Relaxed structures: P63/mmc Zn(0001) on P31c Si3N4(10-10)

22 cells of Zn(0001) on 3 of Si3N4(10-10), with [5-720] along [1-213]; the film is strained by +1.6% and −2.5% in the plane and +1.3% along its normal. The learned potential PET-MAD placed the film on the substrate, for up to three pairs of terminations. DFT then relaxed up to 6 Å on each side of the interface, with the rest of the substrate held and the rest of the film rigid, and the same atoms of each slab alone.

The interface (N144Si108Zn110), relaxed in r2SCAN+rVV10:
362
Lattice="5.6136 7.7442 0 -11.2272 7.7442 0 0 0 44.8" pbc="T T F"
Si -0.043 0.753 7.133
Si -5.657 8.497 7.133
Si -0.043 8.497 7.133
N -9.63 8.797 7.275
N -4.016 8.797 7.275
N 1.598 8.797 7.275
N -3.425 3.832 7.41
N 2.188 3.832 7.41
N -3.425 11.576 7.41
N -1.338 1.631 7.605
N -5.534 6.882 7.624
N 0.08 6.882 7.624
N -6.952 9.376 7.605
N -1.338 9.376 7.605
N -5.534 14.626 7.624
Si -2.974 2.337 7.757
Si -8.588 10.081 7.757
Si -2.974 10.081 7.757
N -8.276 6.314 7.981
N -2.663 6.314 7.981
N 2.951 6.314 7.981
Si -9.547 7.311 8.235
Si -3.933 7.311 8.235
Si 1.681 7.311 8.235
Si -2.955 4.718 8.725
Si 2.659 4.718 8.725
Si -6.773 6.425 8.744
Si -1.159 6.425 8.744
Si 4.455 6.425 8.744
Si -2.955 12.462 8.725
Si -1.208 1.581 9.423
N -6.881 4.861 9.42
N -1.267 4.861 9.42
Si -6.821 9.325 9.423
Si -1.208 9.325 9.423
N -6.881 12.605 9.42
N -2.721 2.305 9.574
N -8.334 10.049 9.574
N -2.721 10.049 9.574
N 0.167 2.429 9.912
N -9.642 7.73 9.905
N -6.766 7.704 9.918
N -4.028 7.73 9.905
N -1.152 7.704 9.918
N 1.585 7.73 9.905
N 4.462 7.704 9.918
N -5.447 10.174 9.912
N 0.167 10.174 9.912
N -4.146 4.974 10.038
N 1.467 4.974 10.038
N -4.146 12.718 10.038
Si -5.645 4.106 10.35
Si -0.031 4.106 10.35
Si -5.645 11.85 10.35
Si -9.627 9.355 10.436
Si -4.014 9.355 10.436
Si 1.6 9.356 10.436
Si -3.997 6.413 10.988
Si 1.617 6.413 10.988
Si -3.997 14.157 10.988
Si -6.785 7.4 11.591
Si -1.172 7.4 11.591
Si 4.442 7.4 11.591
N -8.209 6.502 11.987
N -5.39 6.506 12.01
N -2.595 6.502 11.987
N 0.223 6.506 12.01
N 3.018 6.502 11.987
N -5.39 14.25 12.01
N -0.316 3.872 12.082
N -5.929 11.616 12.082
N -0.316 11.616 12.082
N -9.697 9.431 12.157
N -4.083 9.431 12.157
N 1.53 9.431 12.157
N -1.277 1.158 12.462
N -6.89 8.902 12.462
N -1.277 8.902 12.462
Si -0.001 2.301 12.733
Si -5.615 10.045 12.733
Si -0.001 10.045 12.733
Si -5.615 5.221 13.117
Si -0.001 5.221 13.117
Si -5.615 12.966 13.117
Si -8.422 9.093 13.282
Si -2.808 9.093 13.282
Si 2.806 9.093 13.282
Si -8.422 6.173 13.666
Si -2.808 6.173 13.666
Si 2.806 6.173 13.666
N -4.083 5.03 13.937
N 1.53 5.03 13.937
N -4.083 12.774 13.937
N -6.89 5.559 14.242
N -1.277 5.559 14.242
N -6.89 13.303 14.242
N -8.736 7.744 14.317
N -3.123 7.744 14.317
N 2.491 7.744 14.317
N -2.589 2.628 14.44
N 0.218 2.664 14.419
N -8.203 10.372 14.44
N -5.396 10.409 14.419
N -2.589 10.372 14.44
N 0.218 10.409 14.419
Si -3.973 3.558 14.853
Si 1.64 3.558 14.853
Si -3.973 11.303 14.853
Si -1.166 2.557 15.432
Si -6.78 10.301 15.432
Si -1.166 10.301 15.432
Si -6.78 5.501 15.975
Si -1.166 5.501 15.975
Si -8.422 7.966 16.003
Si -2.808 7.966 16.003
Si 2.806 7.966 16.003
Si -6.78 13.245 15.975
N -1.277 1.028 16.248
N -6.89 8.772 16.248
N -1.277 8.772 16.248
N -8.203 6.324 16.532
N -2.589 6.324 16.532
N 3.025 6.324 16.532
N -3.97 3.872 16.553
N -1.163 3.872 16.553
N 1.644 3.872 16.553
N -5.396 6.324 16.574
N 0.218 6.324 16.574
N -6.777 11.616 16.553
N -3.97 11.616 16.553
N -1.163 11.616 16.553
N -5.396 14.068 16.574
N -9.697 8.772 16.858
N -4.083 8.772 16.858
N 1.53 8.772 16.858
Si -0.001 0.222 17.102
Si -3.973 5.501 17.131
Si 1.64 5.501 17.131
Si -5.615 7.966 17.102
Si -0.001 7.966 17.102
Si -3.973 13.245 17.131
Si 1.64 2.557 17.674
Si -3.973 10.301 17.674
Si 1.64 10.301 17.674
Si -1.166 3.558 18.253
Si -6.78 11.303 18.253
Si -1.166 11.303 18.253
N 0.218 2.628 18.666
N -2.589 2.664 18.687
N -8.203 10.409 18.687
N -5.396 10.372 18.666
N -2.589 10.409 18.687
N 0.218 10.372 18.666
N -5.929 7.744 18.788
N -0.316 7.744 18.788
N 5.298 7.744 18.788
N -4.083 5.559 18.864
N 1.53 5.559 18.864
N -4.083 13.303 18.864
N -6.89 5.03 19.169
N -1.277 5.03 19.169
N -6.89 12.774 19.169
Si -5.615 6.173 19.439
Si -0.001 6.173 19.439
Si -5.615 13.917 19.439
Si -0.001 1.349 19.823
Si -5.615 9.093 19.823
Si -0.001 9.093 19.823
Si -2.808 5.221 19.989
Si 2.806 5.221 19.989
Si -2.808 12.966 19.989
Si -2.808 2.301 20.373
Si -8.422 10.045 20.373
Si -2.808 10.045 20.373
N -9.697 8.902 20.644
N -4.083 8.902 20.644
N 1.53 8.902 20.644
N -1.283 1.694 20.937
N -6.886 9.446 20.948
N -3.126 3.878 21.041
N 2.495 3.878 21.031
N -1.272 9.444 20.953
N -5.386 6.507 21.134
N -2.587 6.502 21.141
N 0.226 6.511 21.121
N 3.04 6.5 21.125
N -3.094 11.622 21.052
N -5.378 14.259 21.12
N -8.182 6.48 21.165
Si -9.571 7.423 21.541
Si 1.649 7.418 21.528
Si -3.972 7.428 21.563
Si -1.166 6.437 22.128
Si 4.457 6.439 22.123
Si -6.759 6.414 22.169
Si -1.182 1.657 22.666
Si -2.826 4.105 22.734
Si 2.809 4.101 22.718
Si -6.778 9.408 22.683
Si -1.165 9.397 22.691
Si -2.791 11.845 22.753
N -1.305 4.938 23.01
N -6.904 12.686 23.007
N -6.877 4.918 23.104
N 0.187 2.52 23.228
N 1.659 7.725 23.203
N -9.577 7.771 23.21
N -6.751 7.769 23.229
N -1.151 7.758 23.222
N 4.467 7.771 23.206
N -8.216 10.206 23.235
N -2.608 2.459 23.253
N -3.978 7.756 23.253
N -2.595 10.199 23.265
N 0.211 10.225 23.323
N -5.418 10.271 23.304
N 1.55 4.865 23.641
N -4.052 4.894 23.7
N -4.036 12.646 23.667
Si 1.621 9.336 23.8
Si -9.646 9.406 23.756
Si -4.015 9.396 23.817
Si -0.033 4.123 23.884
Si -5.63 11.911 23.929
Si -5.593 4.09 24.006
Si 1.629 6.44 24.367
Si -4.024 6.476 24.445
Si -3.975 14.236 24.384
Si -1.112 7.384 24.904
Si 4.528 7.393 24.885
Si -6.716 7.47 24.925
N 0.23 6.489 25.302
N -5.366 14.261 25.296
N -5.409 6.551 25.412
N 3.002 6.677 25.429
N -2.659 6.772 25.498
N -8.299 6.943 25.471
N 1.517 9.161 25.529
N -9.812 9.446 25.494
N -0.495 3.828 25.556
N -4.142 9.393 25.564
N -6.075 11.653 25.614
N -0.135 11.425 25.728
N -6.919 8.953 25.815
N -1.322 1.053 25.87
N -1.305 8.811 25.856
Si -0.122 2.245 26.223
Si -5.664 10.072 26.225
Zn -2.101 4.788 26.322
Si -8.555 8.588 26.296
Si 0.053 9.772 26.253
Si 2.72 8.248 26.398
Si -2.923 8.449 26.404
Zn 3.478 4.836 26.504
Zn 0.397 5.279 26.803
Zn -5.204 13.121 26.897
Zn -4.31 4.121 27.249
Zn -1.346 11.954 27.211
Zn -5.422 6.413 27.416
Zn -8.236 6.257 27.469
Zn -3.539 11.905 28.368
Zn -2.359 3.137 28.511
Zn 1.958 4.799 28.54
Zn -3.035 5.955 28.512
Zn 4.988 7.07 28.511
Zn -9.462 8.177 28.523
Zn -8.178 10.395 28.48
Zn 0.229 2.565 28.557
Zn 2.361 7.404 28.584
Zn -3.957 8.337 28.597
Zn 0.794 9.692 28.59
Zn -1.88 9.898 28.588
Zn -5.621 10.546 28.594
Zn -6.711 8.113 28.656
Zn -0.536 5.295 29.145
Zn -5.182 4.631 29.715
Zn -1.547 7.333 30.448
Zn -3.56 14.064 30.37
Zn 0.891 7.765 30.602
Zn -7.125 11.418 30.617
Zn -2.005 11.992 30.632
Zn 0.495 0.752 30.657
Zn -3.621 2.551 30.734
Zn -1.015 2.931 30.736
Zn 1.528 3.342 30.67
Zn 2.556 5.798 30.731
Zn -4.136 6.904 30.744
Zn 3.586 8.227 30.716
Zn -4.585 11.683 30.674
Zn -2.56 4.927 30.804
Zn -6.63 6.562 30.78
Zn -8.148 8.828 30.761
Zn -5.588 9.106 30.766
Zn -3.075 9.462 30.789
Zn -0.534 9.92 30.793
Zn -6.099 13.775 30.843
Zn -2.206 1.927 32.954
Zn 0.346 2.279 32.954
Zn -3.737 4.039 32.954
Zn -1.185 4.391 32.954
Zn 1.367 4.743 32.954
Zn -7.819 5.799 32.954
Zn -5.268 6.151 32.954
Zn -2.716 6.503 32.954
Zn -0.164 6.855 32.954
Zn 2.387 7.207 32.954
Zn 4.939 7.559 32.954
Zn -9.35 7.911 32.954
Zn -6.799 8.263 32.954
Zn -4.247 8.615 32.954
Zn -1.695 8.967 32.954
Zn 0.856 9.319 32.954
Zn -8.33 10.375 32.954
Zn -5.778 10.727 32.954
Zn -3.226 11.079 32.954
Zn -0.675 11.431 32.954
Zn -7.309 12.839 32.954
Zn -4.757 13.191 32.954
Zn 0.515 0.743 35.264
Zn -3.568 2.503 35.264
Zn -1.016 2.855 35.264
Zn 1.535 3.207 35.264
Zn -5.099 4.615 35.264
Zn -2.547 4.967 35.264
Zn 0.004 5.319 35.264
Zn 2.556 5.671 35.264
Zn -9.182 6.375 35.264
Zn -6.63 6.727 35.264
Zn -4.078 7.079 35.264
Zn -1.527 7.431 35.264
Zn 1.025 7.783 35.264
Zn 3.577 8.135 35.264
Zn -8.161 8.839 35.264
Zn -5.609 9.191 35.264
Zn -3.058 9.543 35.264
Zn -0.506 9.895 35.264
Zn -7.14 11.303 35.264
Zn -4.589 11.655 35.264
Zn -2.037 12.007 35.264
Zn -6.12 13.767 35.264
Zn -2.185 1.913 37.661
Zn 0.367 2.265 37.661
Zn -3.716 4.025 37.661
Zn -1.164 4.377 37.661
Zn 1.388 4.729 37.661
Zn -7.798 5.785 37.661
Zn -5.247 6.137 37.661
Zn -2.695 6.489 37.661
Zn -0.143 6.841 37.661
Zn 2.408 7.193 37.661
Zn 4.96 7.545 37.661
Zn -9.329 7.897 37.661
Zn -6.778 8.249 37.661
Zn -4.226 8.601 37.661
Zn -1.674 8.953 37.661
Zn 0.877 9.305 37.661
Zn -8.309 10.361 37.661
Zn -5.757 10.713 37.661
Zn -3.205 11.065 37.661
Zn -0.654 11.417 37.661
Zn -7.288 12.825 37.661
Zn -4.736 13.177 37.661

The strained slab of P63/mmc Zn(0001) alone (Zn110), relaxed in r2SCAN+rVV10:
110
Lattice="5.6136 7.7442 0 -11.2272 7.7442 0 0 0 22.4" pbc="T T F"
Zn -2.226 1.954 6.6
Zn 0.325 2.306 6.602
Zn -3.757 4.066 6.601
Zn -1.206 4.418 6.6
Zn 1.346 4.77 6.602
Zn -7.84 5.826 6.601
Zn -5.288 6.178 6.601
Zn -2.736 6.53 6.603
Zn -0.185 6.882 6.602
Zn 2.367 7.234 6.6
Zn 4.918 7.586 6.602
Zn -9.371 7.938 6.601
Zn -6.819 8.29 6.601
Zn -4.268 8.642 6.601
Zn -1.716 8.994 6.602
Zn 0.836 9.346 6.6
Zn -8.35 10.402 6.601
Zn -5.799 10.754 6.601
Zn -3.247 11.106 6.602
Zn -0.695 11.458 6.602
Zn -7.33 12.866 6.601
Zn -4.778 13.218 6.602
Zn 0.493 0.773 8.945
Zn -3.59 2.533 8.943
Zn -1.038 2.885 8.945
Zn 1.513 3.237 8.944
Zn -5.121 4.644 8.946
Zn -2.569 4.996 8.945
Zn -0.018 5.348 8.945
Zn 2.534 5.701 8.945
Zn -9.204 6.405 8.945
Zn -6.652 6.757 8.945
Zn -4.101 7.109 8.945
Zn -1.549 7.461 8.944
Zn 1.003 7.813 8.945
Zn 3.554 8.165 8.946
Zn -8.183 8.869 8.945
Zn -5.631 9.221 8.945
Zn -3.08 9.573 8.945
Zn -0.528 9.925 8.946
Zn -7.162 11.333 8.945
Zn -4.611 11.685 8.945
Zn -2.059 12.037 8.945
Zn -6.142 13.797 8.944
Zn -2.22 1.95 11.193
Zn 0.331 2.302 11.193
Zn -3.751 4.062 11.193
Zn -1.199 4.414 11.193
Zn 1.352 4.766 11.193
Zn -7.834 5.822 11.193
Zn -5.282 6.174 11.193
Zn -2.73 6.526 11.193
Zn -0.179 6.878 11.193
Zn 2.373 7.23 11.193
Zn 4.925 7.582 11.193
Zn -9.365 7.934 11.193
Zn -6.813 8.286 11.193
Zn -4.261 8.638 11.193
Zn -1.71 8.99 11.193
Zn 0.842 9.342 11.193
Zn -8.344 10.398 11.193
Zn -5.792 10.75 11.193
Zn -3.241 11.102 11.193
Zn -0.689 11.454 11.193
Zn -7.323 12.862 11.193
Zn -4.772 13.214 11.193
Zn 0.5 0.766 13.503
Zn -3.582 2.526 13.503
Zn -1.031 2.878 13.503
Zn 1.521 3.23 13.503
Zn -5.113 4.638 13.503
Zn -2.562 4.99 13.503
Zn -0.01 5.342 13.503
Zn 2.542 5.694 13.503
Zn -9.196 6.398 13.503
Zn -6.644 6.75 13.503
Zn -4.093 7.102 13.503
Zn -1.541 7.454 13.503
Zn 1.011 7.806 13.503
Zn 3.562 8.158 13.503
Zn -8.175 8.862 13.503
Zn -5.624 9.214 13.503
Zn -3.072 9.566 13.503
Zn -0.52 9.918 13.503
Zn -7.155 11.326 13.503
Zn -4.603 11.678 13.503
Zn -2.051 12.03 13.503
Zn -6.134 13.79 13.503
Zn -2.199 1.936 15.9
Zn 0.352 2.288 15.9
Zn -3.73 4.048 15.9
Zn -1.179 4.4 15.9
Zn 1.373 4.752 15.9
Zn -7.813 5.808 15.9
Zn -5.261 6.16 15.9
Zn -2.709 6.512 15.9
Zn -0.158 6.864 15.9
Zn 2.394 7.216 15.9
Zn 4.945 7.568 15.9
Zn -9.344 7.92 15.9
Zn -6.792 8.272 15.9
Zn -4.24 8.624 15.9
Zn -1.689 8.976 15.9
Zn 0.863 9.328 15.9
Zn -8.323 10.384 15.9
Zn -5.771 10.736 15.9
Zn -3.22 11.088 15.9
Zn -0.668 11.44 15.9
Zn -7.302 12.848 15.9
Zn -4.751 13.201 15.9

The interface (N144Si108Zn110), relaxed in r2SCAN+rVV10:
362
Lattice="5.6136 7.7442 0 -11.2272 7.7442 0 0 0 44.8" pbc="T T F"
N -4.771 6.242 6.738
N 0.843 6.242 6.738
N -4.771 13.986 6.738
N -9.709 9.035 6.921
N -4.096 9.035 6.921
N 1.518 9.035 6.921
N -2.829 3.973 7.319
N 2.784 3.973 7.319
N -2.829 11.717 7.319
Si -10.549 7.752 7.429
Si -4.936 7.752 7.429
Si 0.678 7.752 7.429
Si -3.775 5.329 7.62
Si 1.839 5.329 7.62
Si -3.774 13.073 7.62
Si 1.753 2.566 7.93
Si -3.86 10.31 7.93
Si 1.753 10.31 7.93
Si -1.454 3.574 8.588
Si -7.068 11.318 8.588
Si -1.454 11.318 8.588
N 0.137 2.799 8.825
N -5.476 10.543 8.825
N 0.137 10.543 8.825
N -5.782 7.744 8.971
N -0.168 7.744 8.971
N 5.445 7.744 8.971
N -2.599 2.407 9.128
N -8.212 10.151 9.128
N -2.599 10.151 9.128
N -4.07 5.553 9.294
N 1.544 5.553 9.294
N -4.07 13.297 9.294
N -6.954 5.07 9.493
N -1.34 5.07 9.493
N -6.954 12.814 9.493
Si -5.631 6.179 9.748
Si -0.017 6.179 9.748
Si -5.631 13.924 9.748
Si -0.034 1.431 10.016
Si -5.647 9.175 10.016
Si -0.034 9.175 10.016
Si -2.817 5.232 10.411
Si 2.796 5.232 10.411
Si -2.817 12.976 10.411
Si -2.828 2.238 10.777
Si -8.442 9.982 10.777
Si -2.828 9.982 10.777
N -9.784 8.925 10.99
N -4.171 8.925 10.99
N 1.443 8.925 10.99
N -1.266 1.651 11.277
N -6.88 9.395 11.277
N -1.266 9.395 11.277
N -3.12 3.848 11.381
N 2.494 3.848 11.381
N -5.433 6.541 11.436
N 0.181 6.541 11.436
N -3.12 11.592 11.381
N -5.433 14.285 11.436
N -8.233 6.516 11.53
N -2.62 6.516 11.53
N 2.994 6.516 11.53
Si -9.64 7.454 11.892
Si -4.027 7.454 11.892
Si 1.587 7.454 11.892
Si -6.78 6.429 12.477
Si -1.166 6.429 12.477
Si 4.447 6.429 12.477
Si -1.166 1.629 13.021
Si -2.808 4.094 13.049
Si 2.806 4.094 13.049
Si -6.78 9.373 13.021
Si -1.166 9.373 13.021
Si -2.808 11.838 13.049
N -6.89 4.9 13.294
N -1.277 4.9 13.294
N -6.89 12.644 13.294
N -2.589 2.452 13.578
N 0.218 2.452 13.62
N -9.584 7.744 13.599
N -6.777 7.744 13.599
N -3.97 7.744 13.599
N -1.163 7.744 13.599
N 1.644 7.744 13.599
N 4.45 7.744 13.599
N -8.203 10.196 13.578
N -5.396 10.196 13.62
N -2.589 10.196 13.578
N 0.218 10.196 13.62
N -4.083 4.9 13.904
N 1.53 4.9 13.904
N -4.083 12.644 13.904
Si -5.615 4.094 14.149
Si -0.001 4.094 14.149
Si -5.615 11.838 14.149
Si -9.587 9.373 14.177
Si -3.973 9.373 14.177
Si 1.64 9.373 14.177
Si -3.973 6.429 14.72
Si 1.64 6.429 14.72
Si -3.973 14.173 14.72
Si -6.78 7.431 15.298
Si -1.166 7.431 15.298
Si 4.447 7.431 15.298
N -8.203 6.536 15.733
N -5.396 6.5 15.712
N -2.589 6.536 15.733
N 0.218 6.5 15.712
N 3.024 6.536 15.733
N -5.396 14.244 15.712
N -0.316 3.872 15.834
N -5.929 11.616 15.834
N -0.316 11.616 15.834
N -9.697 9.431 15.91
N -4.083 9.431 15.91
N 1.53 9.431 15.91
N -1.277 1.158 16.215
N -6.89 8.902 16.215
N -1.277 8.902 16.215
Si -0.001 2.301 16.485
Si -5.615 10.045 16.485
Si -0.001 10.045 16.485
Si -5.615 5.221 16.869
Si -0.001 5.221 16.869
Si -5.615 12.966 16.869
Si -8.422 9.093 17.035
Si -2.808 9.093 17.035
Si 2.806 9.093 17.035
Si -8.422 6.173 17.419
Si -2.808 6.173 17.419
Si 2.806 6.173 17.419
N -4.083 5.03 17.689
N 1.53 5.03 17.689
N -4.083 12.774 17.689
N -6.89 5.559 17.995
N -1.277 5.559 17.995
N -6.89 13.303 17.995
N -8.736 7.744 18.07
N -3.123 7.744 18.07
N 2.491 7.744 18.07
N -2.589 2.628 18.193
N 0.218 2.664 18.172
N -8.203 10.372 18.193
N -5.396 10.409 18.172
N -2.589 10.372 18.193
N 0.218 10.409 18.172
Si -3.973 3.558 18.606
Si 1.64 3.558 18.606
Si -3.973 11.303 18.606
Si -1.166 2.557 19.184
Si -6.78 10.301 19.184
Si -1.166 10.301 19.184
Si -6.78 5.501 19.727
Si -1.166 5.501 19.727
Si -6.78 13.245 19.727
Si -8.422 7.966 19.756
Si -2.808 7.966 19.756
Si 2.806 7.966 19.756
N -1.277 1.028 20
N -6.89 8.772 20
N -1.277 8.772 20
N -3.97 3.872 20.305
N -1.163 3.872 20.305
N 1.644 3.872 20.305
N -8.203 6.324 20.285
N -5.396 6.324 20.326
N -2.589 6.324 20.285
N 0.218 6.324 20.326
N 3.025 6.324 20.285
N -6.777 11.616 20.305
N -3.97 11.616 20.305
N -1.163 11.616 20.305
N -5.396 14.068 20.326
N -9.697 8.772 20.611
N -4.083 8.772 20.611
N 1.53 8.772 20.611
Si -0.001 0.222 20.855
Si -3.973 5.501 20.884
Si 1.64 5.501 20.884
Si -5.615 7.966 20.855
Si -0.001 7.966 20.855
Si -3.973 13.245 20.884
Si 1.641 2.557 21.424
Si -3.975 10.303 21.427
Si 1.644 10.3 21.416
Si -1.154 3.561 21.995
Si -6.784 11.315 22.01
Si -1.167 11.317 22.002
N -2.559 2.643 22.39
N 0.221 2.623 22.414
N -8.203 10.412 22.433
N -5.402 10.377 22.41
N -2.589 10.427 22.438
N 0.212 10.38 22.39
N -5.929 7.742 22.539
N -0.344 7.731 22.53
N 5.299 7.725 22.545
N -4.093 5.543 22.618
N 1.522 5.545 22.632
N -4.1 13.288 22.633
N -6.895 5.032 22.934
N -1.276 5.026 22.913
N -6.91 12.767 22.954
Si -5.617 6.177 23.203
Si -0.009 6.173 23.206
Si -5.63 13.906 23.241
Si -0.003 9.093 23.526
Si 0.002 1.333 23.559
Si -5.615 9.096 23.561
Si -2.809 5.202 23.732
Si 2.787 5.228 23.787
Si -2.819 12.955 23.761
Si -2.772 2.247 24.055
Si -8.415 10.023 24.104
Si -2.788 10.047 24.117
N 1.558 8.868 24.228
N -4.067 8.905 24.348
N -9.691 8.883 24.36
N -1.258 1.654 24.701
N -3.063 3.805 24.723
N -6.896 9.421 24.689
N -1.258 9.421 24.682
N 2.499 3.834 24.822
N -3.104 11.602 24.821
N -8.203 6.503 24.891
N -5.4 6.548 24.893
N -2.606 6.488 24.873
N 0.195 6.522 24.91
N 2.988 6.524 24.919
N -5.442 14.253 24.949
Si 1.608 7.494 25.331
Si -9.607 7.417 25.355
Si -3.972 7.443 25.354
Si -6.78 6.402 25.909
Si -1.212 6.412 25.908
Si 4.367 6.403 25.989
Si -2.829 3.968 26.439
Si -6.689 9.298 26.428
Si -1.093 9.297 26.429
Si -1.074 1.562 26.451
Si 2.808 3.991 26.541
Si -2.737 11.821 26.526
N -6.803 4.878 26.698
N -1.342 4.879 26.72
Zn -5.181 3.803 26.879
Zn 0.34 3.897 26.922
Zn -4.369 9.42 26.948
N -7.108 12.733 26.901
N -2.481 10.163 27.045
N -2.432 2.404 27.083
N -6.942 7.661 27.076
N -1.314 7.673 27.082
N 4.373 7.702 27.134
Zn 1.366 9.04 27.134
Zn -9.93 9.312 27.099
N -8.065 10.14 27.149
Zn -8.822 7.228 27.783
Zn -3.336 7.277 27.87
Zn -3.924 12.665 28.47
Zn 2.78 7.345 28.571
Zn -5.545 15.126 28.642
Zn 1.462 5.219 28.75
Zn 0 7.412 28.681
Zn -5.816 7.88 28.737
Zn -6.6 4.966 28.826
Zn -1.489 5.182 28.782
Zn -6.441 12.618 28.759
Zn -4.022 4.918 28.878
Zn -2.674 2.424 29.066
Zn -7.639 10.29 29.119
Zn -2.324 10.446 29.062
Zn 0.329 10.185 29.155
Zn -5.034 10.477 29.154
Zn -9.398 6.854 30.316
Zn -4.227 7.278 30.42
Zn 0.22 1.224 30.702
Zn -0.223 5.785 30.843
Zn 1.282 3.593 30.963
Zn 2.296 6.127 31.029
Zn 3.281 8.55 31.027
Zn -2.43 12.453 30.957
Zn -6.403 14.26 30.988
Zn -1.237 3.283 31.061
Zn -5.399 4.992 31.144
Zn -6.929 7.039 31.061
Zn -1.864 7.793 31.087
Zn 0.687 8.217 31.126
Zn -6.015 9.399 31.142
Zn -7.446 11.761 31.122
Zn -4.912 12.202 31.109
Zn -3.88 2.898 31.238
Zn -2.79 5.333 31.16
Zn -8.535 9.122 31.195
Zn -3.514 9.785 31.16
Zn -0.955 10.25 31.228
Zn -1.18 1.69 33.367
Zn 1.372 2.042 33.367
Zn -2.711 3.801 33.367
Zn -0.159 4.154 33.367
Zn 2.393 4.506 33.367
Zn -6.793 5.562 33.367
Zn -4.242 5.914 33.367
Zn -1.69 6.266 33.367
Zn 0.862 6.618 33.367
Zn 3.413 6.97 33.367
Zn -8.324 7.674 33.367
Zn -5.773 8.026 33.367
Zn -3.221 8.378 33.367
Zn -0.669 8.73 33.367
Zn 1.882 9.082 33.367
Zn -7.304 10.138 33.367
Zn -4.752 10.49 33.367
Zn -2.2 10.842 33.367
Zn 0.351 11.194 33.367
Zn -6.283 12.602 33.367
Zn -3.731 12.954 33.367
Zn -5.262 15.066 33.367
Zn 0.182 1.114 35.677
Zn -3.9 2.874 35.677
Zn -1.349 3.226 35.677
Zn 1.203 3.578 35.677
Zn -5.431 4.986 35.677
Zn -2.879 5.338 35.677
Zn -0.328 5.69 35.677
Zn 2.224 6.042 35.677
Zn -9.514 6.746 35.677
Zn -6.962 7.098 35.677
Zn -4.41 7.45 35.677
Zn -1.859 7.802 35.677
Zn 0.693 8.154 35.677
Zn 3.244 8.506 35.677
Zn -8.493 9.21 35.677
Zn -5.941 9.562 35.677
Zn -3.39 9.914 35.677
Zn -0.838 10.266 35.677
Zn -7.472 11.674 35.677
Zn -4.921 12.026 35.677
Zn -2.369 12.378 35.677
Zn -6.452 14.138 35.677
Zn -1.201 1.703 38.073
Zn 1.351 2.055 38.073
Zn -2.732 3.815 38.073
Zn -0.18 4.167 38.073
Zn 2.372 4.519 38.073
Zn -6.814 5.575 38.073
Zn -4.263 5.927 38.073
Zn -1.711 6.279 38.073
Zn 0.841 6.631 38.073
Zn 3.392 6.983 38.073
Zn -8.345 7.687 38.073
Zn -5.794 8.039 38.073
Zn -3.242 8.391 38.073
Zn -0.69 8.743 38.073
Zn 1.861 9.095 38.073
Zn -7.325 10.151 38.073
Zn -4.773 10.503 38.073
Zn -2.221 10.855 38.073
Zn 0.33 11.207 38.073
Zn -6.304 12.616 38.073
Zn -3.752 12.968 38.073
Zn -5.283 15.079 38.073
